Relaxed point defects in PdPt2Bi2 (R-3m)

Each is one defect in a periodic cell, named by the atoms that it adds and removes. Nearby atoms may have rearranged, and its site needn't be the most stable one. Unless it was free, the lattice is the bulk crystal's, which may come from another functional.

One Pd vacancy (Bi20Pd9Pt20), relaxed in r2SCAN:
49
Lattice="4.1986 4.8481 7.0001 8.3972 -7.2722 0 8.3972 2.4241 -7.0001" pbc="T T T"
Bi 12.594 -2.419 -5.431
Bi 10.468 1.232 -5.407
Pt 12.604 -4.855 -4.164
Pt 10.511 -1.201 -4.153
Pt 14.708 -1.21 -4.161
Pt 8.4 2.425 -4.136
Pt 10.5 -3.656 -2.838
Pt 14.688 -3.634 -2.833
Pt 8.395 -0.001 -2.829
Pt 12.598 -0.003 -2.828
Pt 16.79 0.017 -2.841
Pt 10.513 3.637 -2.835
Bi 10.46 -6.087 -1.581
Bi 8.389 -2.436 -1.58
Bi 12.579 -2.432 -1.553
Bi 16.797 -2.413 -1.581
Bi 6.283 1.207 -1.557
Bi 10.499 1.224 -1.554
Bi 12.602 4.891 -1.585
Bi 14.698 1.225 -1.546
Pd 6.32 -3.686 -0.004
Pd 10.464 -3.691 0
Pd 4.151 0.001 0.003
Pd 8.401 -0.005 -0.003
Pd 12.592 0.005 0.003
Pd 16.843 -0.001 -0.003
Pd 6.298 3.636 0
Pd 10.529 3.691 0
Pd 14.673 3.686 0.004
Bi 6.295 -1.225 1.546
Bi 8.391 -4.891 1.585
Bi 10.494 -1.224 1.554
Bi 14.71 -1.207 1.557
Bi 4.196 2.413 1.581
Bi 8.414 2.432 1.553
Bi 12.604 2.436 1.58
Bi 10.533 6.087 1.581
Pt 10.48 -3.637 2.835
Pt 4.203 -0.017 2.841
Pt 8.395 0.003 2.828
Pt 12.598 0.001 2.829
Pt 6.305 3.634 2.833
Pt 10.493 3.656 2.838
Pt 12.593 -2.425 4.136
Pt 6.285 1.21 4.161
Pt 10.482 1.201 4.153
Pt 8.389 4.855 4.164
Bi 10.525 -1.232 5.407
Bi 8.399 2.419 5.431

One Pt vacancy (Bi20Pd10Pt19), relaxed in r2SCAN:
49
Lattice="4.1986 4.8481 7.0001 8.3972 -7.2722 0 8.3972 2.4241 -7.0001" pbc="T T T"
Pd 8.403 2.396 -6.969
Bi 12.632 -2.434 -5.473
Bi 10.284 1.316 -5.163
Pt 12.579 -4.861 -4.179
Pt 10.55 -1.239 -4.181
Pt 14.708 -1.188 -4.175
Pt 14.708 -3.644 -2.91
Pt 8.418 0.039 -2.923
Pt 10.482 3.626 -2.905
Pt 10.493 -3.655 -2.839
Pt 12.621 -0.012 -2.83
Pt 16.797 0.026 -2.838
Bi 8.403 -2.391 -1.591
Bi 12.59 -2.449 -1.583
Bi 16.799 -2.425 -1.587
Bi 6.288 1.201 -1.613
Bi 10.5 1.236 -1.569
Bi 12.578 4.856 -1.592
Bi 10.468 -6.078 -1.542
Bi 14.71 1.222 -1.544
Pd 6.428 -3.673 0.013
Pd 10.389 -3.665 0.004
Pd 14.683 -3.657 -0.05
Pd 4.151 -0.056 0.013
Pd 16.869 -0.069 0.01
Pd 8.384 0.031 -0.045
Pd 12.594 0.006 -0.004
Pd 10.485 3.725 -0.02
Pd 14.704 3.732 0.018
Bi 6.314 -1.212 1.545
Bi 10.485 -1.211 1.539
Bi 4.174 2.4 1.535
Bi 8.398 2.445 1.541
Bi 14.693 -1.219 1.554
Bi 12.6 2.452 1.556
Bi 8.393 -5.075 1.781
Bi 10.675 6.169 1.769
Pt 10.483 -3.621 2.808
Pt 4.218 -0.026 2.824
Pt 8.402 0.024 2.825
Pt 12.586 0.014 2.825
Pt 6.28 3.621 2.805
Pt 10.478 3.646 2.812
Pt 12.589 -2.428 4.122
Pt 6.292 1.209 4.167
Pt 10.493 1.23 4.167
Pt 8.359 4.826 4.162
Bi 10.519 -1.21 5.432
Bi 8.399 2.414 5.458

One Bi vacancy (Bi19Pd10Pt20), relaxed in r2SCAN:
49
Lattice="4.1986 4.8481 7.0001 8.3972 -7.2722 0 8.3972 2.4241 -7.0001" pbc="T T T"
Bi 12.58 -2.434 -5.479
Bi 10.487 1.21 -5.44
Pt 12.622 -4.842 -4.178
Pt 10.501 -1.213 -4.176
Pt 14.677 -1.227 -4.197
Pt 8.389 2.435 -4.168
Pt 10.505 -3.622 -2.857
Pt 12.577 0.009 -2.852
Pt 10.527 3.637 -2.89
Pt 14.712 -3.629 -2.817
Pt 16.781 -0.132 -2.836
Pt 8.467 0.043 -2.784
Bi 10.489 -6.068 -1.62
Bi 8.386 -2.4 -1.603
Bi 12.63 -2.421 -1.563
Bi 6.307 1.212 -1.57
Bi 14.721 1.209 -1.634
Bi 12.6 4.844 -1.634
Bi 16.861 -2.53 -1.507
Bi 10.513 1.292 -1.522
Pd 4.172 -0.002 -0.063
Pd 6.321 -3.626 -0.045
Pd 10.495 -3.616 -0.03
Pd 16.835 -0.056 -0.016
Pd 12.625 0.031 -0.026
Pd 14.657 3.629 -0.043
Pd 12.563 7.241 -0.022
Pd 8.41 0.351 0.14
Pd 6.56 3.464 0.123
Bi 8.392 -4.853 1.536
Bi 6.32 -1.2 1.497
Bi 10.502 -1.175 1.528
Bi 14.724 -1.229 1.522
Bi 4.23 2.429 1.505
Bi 12.573 2.46 1.546
Bi 10.507 6.013 1.563
Pd 8.412 2.413 2.129
Pt 10.504 -3.637 2.789
Pt 4.217 -0.002 2.786
Pt 12.622 0.028 2.801
Pt 8.392 -0.13 2.887
Pt 6.216 3.682 2.876
Pt 10.599 3.686 2.893
Pt 12.541 -2.392 4.137
Pt 6.323 1.231 4.075
Pt 10.461 1.233 4.061
Pt 8.408 4.81 4.066
Bi 10.452 -1.197 5.387
Bi 8.395 2.421 5.412
